Relaxed surfaces of AlTaCa2O6 (R3)

Miller indices refer to the conventional cell with roughly a = 5.3 Å, c = 15.1 Å. A slab's termination, or an adsorbate's site, needn't be the most stable one. Unless it was free, the lattice is the bulk crystal's, which may come from another functional.

A (0001) slab (3 Al, 6 Ca, 18 O and 3 Ta atoms), relaxed in r2SCAN with the first 10 atoms held:
30
Lattice="5.2679 0 0 -2.6339 4.5621 0 0 0 29.2038" pbc="T T F"
Ca 0 3.041 12.545
O 1.566 0.272 13.469
O 4.25 1.22 13.469
O 2.086 3.07 13.469
Al 2.634 1.521 14.403
Ta 0 0 14.756
O 3.578 0.297 15.684
O 1.102 1.315 15.684
O 3.222 2.951 15.684
Ca 0 3.041 16.659
Ca 0 0 7.809
O -1.021 1.803 8.452
O 1.583 2.776 8.452
O -0.562 4.545 8.452
Al 0 3.041 9.448
Ta 2.634 1.521 9.6
O 0.955 1.804 10.642
O -1.549 2.833 10.642
O 0.594 4.488 10.642
Ca 0 0 11.602
Ca 2.634 1.521 17.532
O -0.587 1.534 18.549
O 1.599 3.286 18.549
O -1.012 4.304 18.549
Al 0 0 19.557
Ta 0 3.041 19.773
O 0.563 1.458 20.76
O -1.653 3.346 20.76
O 1.09 4.321 20.76
Ca 2.634 1.521 21.384

A (2-1-13) slab (5 Al, 10 Ca, 30 O and 5 Ta atoms), relaxed in r2SCAN with the first 16 atoms held:
50
Lattice="5.8825 0 0 2.3587 8.8141 0 0 0 26.2622" pbc="T T F"
O 3.838 0.24 11.132
O 4.824 3.645 11.272
Ca 1.198 2.828 11.75
Ca 7.077 5.977 12.178
O 3.406 5.104 12.71
O 4.362 8.589 12.754
Ta 3.876 0.537 13.06
O 5.351 1.811 13.15
O 2.915 2.338 13.171
Al 4.36 3.556 13.223
O 6.196 4.332 13.466
O 7.183 7.736 13.606
Ca 3.556 6.919 14.084
Ca 1.195 1.254 14.512
O 3.406 0.382 15.043
O 4.362 3.866 15.088
Ca 5.002 6.205 7.685
O 5.635 0.583 8.041
O 2.699 2.597 7.974
O 7.068 5.711 8.025
O 4.91 8.415 8.334
Ta 1.443 1.192 8.51
Al 1.874 4.216 8.699
O 6.424 3.006 8.915
O 3.785 4.813 8.862
Ca 4.466 2.289 9.339
Ca 7.187 7.676 9.316
O 1.386 0.937 10.379
O 2.012 4.53 10.532
O 5.373 6.566 10.666
Ta 3.876 5.243 10.754
O 2.955 7.09 10.829
Al 4.45 8.2 11.009
Ta 6.113 4.632 15.386
O 1.757 5.896 15.436
Al 6.656 7.58 15.466
O 5.207 6.434 15.603
O 2.968 8.381 15.757
O 1.217 3.035 15.906
Ca 3.191 4.712 16.914
Ca 3.561 1.377 17.303
O 6.799 7.97 17.257
O 5.689 4.451 17.485
Ta 2.848 8.379 17.605
Al 0.801 2.953 17.7
O 5.754 1.469 17.96
O 2.421 3.104 18.235
O 3.127 6.592 18.198
Ca 5.404 6.644 18.284
O 4.525 8.795 18.302

A (10-17) slab (6 Al, 12 Ca, 36 O and 6 Ta atoms), relaxed in r2SCAN with the first 26 atoms held:
60
Lattice="5.2679 0 0 -2.6339 11.7757 0 0 0 27.222" pbc="T T F"
O 1.102 5.858 11.411
O 1.616 0.872 11.504
Ca 0 10.607 11.56
Ca 2.634 8.838 11.743
O 3.578 6.778 11.847
O 4.2 1.73 11.909
Al 2.634 5.124 12.482
O 2.086 3.324 12.663
O 0.588 8.503 12.663
Ta 0 6.649 12.813
O -1.532 9.982 13.362
Ca 0 2.955 13.511
O -1.018 4.996 13.454
Ca 2.634 1.186 13.694
O 0.944 10.902 13.798
O 1.566 5.854 13.86
Al 0 9.248 14.433
O 0.588 0.851 14.613
O -0.548 7.448 14.614
Ta 2.634 10.774 14.763
O 3.736 2.33 15.313
O 1.616 9.12 15.405
Ca 2.634 7.079 15.461
Ca 0 5.31 15.645
O 0.944 3.251 15.748
O -1.068 9.978 15.811
O -1.519 9.05 7.719
Ca 2.694 0.302 8.032
O 0.918 10.066 7.996
O 0.621 0.083 8.678
O -0.317 6.716 8.817
Al -0.05 8.516 8.812
Ta 2.641 10.012 8.875
O 3.682 1.648 9.457
Ca 2.819 6.619 9.605
O 1.602 8.453 9.709
Ca 0.033 4.704 9.805
O 0.947 2.628 9.887
O -1.09 9.278 10.124
Al -0.015 0.979 10.446
O 3.19 4.385 10.572
O 2.069 10.97 10.68
Ta 2.622 2.496 10.846
Al 0.009 1.645 16.343
O 3.206 4.991 16.572
O 2.123 11.553 16.637
Ta 2.638 3.097 16.807
O 1.015 6.656 17.062
O 1.596 1.472 17.347
Ca -0.003 11.288 17.292
Ca 2.521 9.34 17.571
O 4.255 2.372 17.746
O 3.54 7.41 17.681
Al 2.749 5.803 18.338
O 2.07 4.059 18.522
O 0.349 9.184 18.523
Ta 0.118 7.262 18.552
Ca 0.023 3.69 19.171
O -0.918 5.664 19.221
O 1.613 6.663 19.536

A (01-12) slab (3 Al, 6 Ca, 18 O and 3 Ta atoms), relaxed in r2SCAN with the first 10 atoms held:
30
Lattice="5.2679 0 0 0 5.8825 0 0 0 25.4873" pbc="T T F"
O 3.222 1.479 11.415
Ca 0 2.36 11.841
O 4.25 4.571 11.751
Al 2.634 5.525 11.976
O 1.566 4.08 12.563
O 1.102 0.633 12.815
Ta 0 5.041 13.461
Ca 2.634 2.363 13.619
O 3.578 0.107 13.687
O 4.72 3.168 14.072
O 0.553 3.635 7.557
Ca 2.473 4.681 7.693
O 1.485 0.94 7.965
Al 0.046 2.103 8.294
O 4.156 0.636 8.53
O 3.627 3.041 8.949
Ta 2.597 1.472 9.495
Ca 5.228 4.765 9.545
O 0.912 2.438 9.903
O 2.092 5.498 10.203
O 0.608 4.974 15.412
O 1.608 2.395 15.69
Al 5.163 3.157 15.813
Ca 2.77 5.764 15.779
O 4.304 1.666 16.535
O 3.897 4.086 16.862
Ta 2.558 2.614 17.299
Ca 0.159 5.724 17.663
O 2.172 0.912 17.981
O 1.359 3.782 18.063
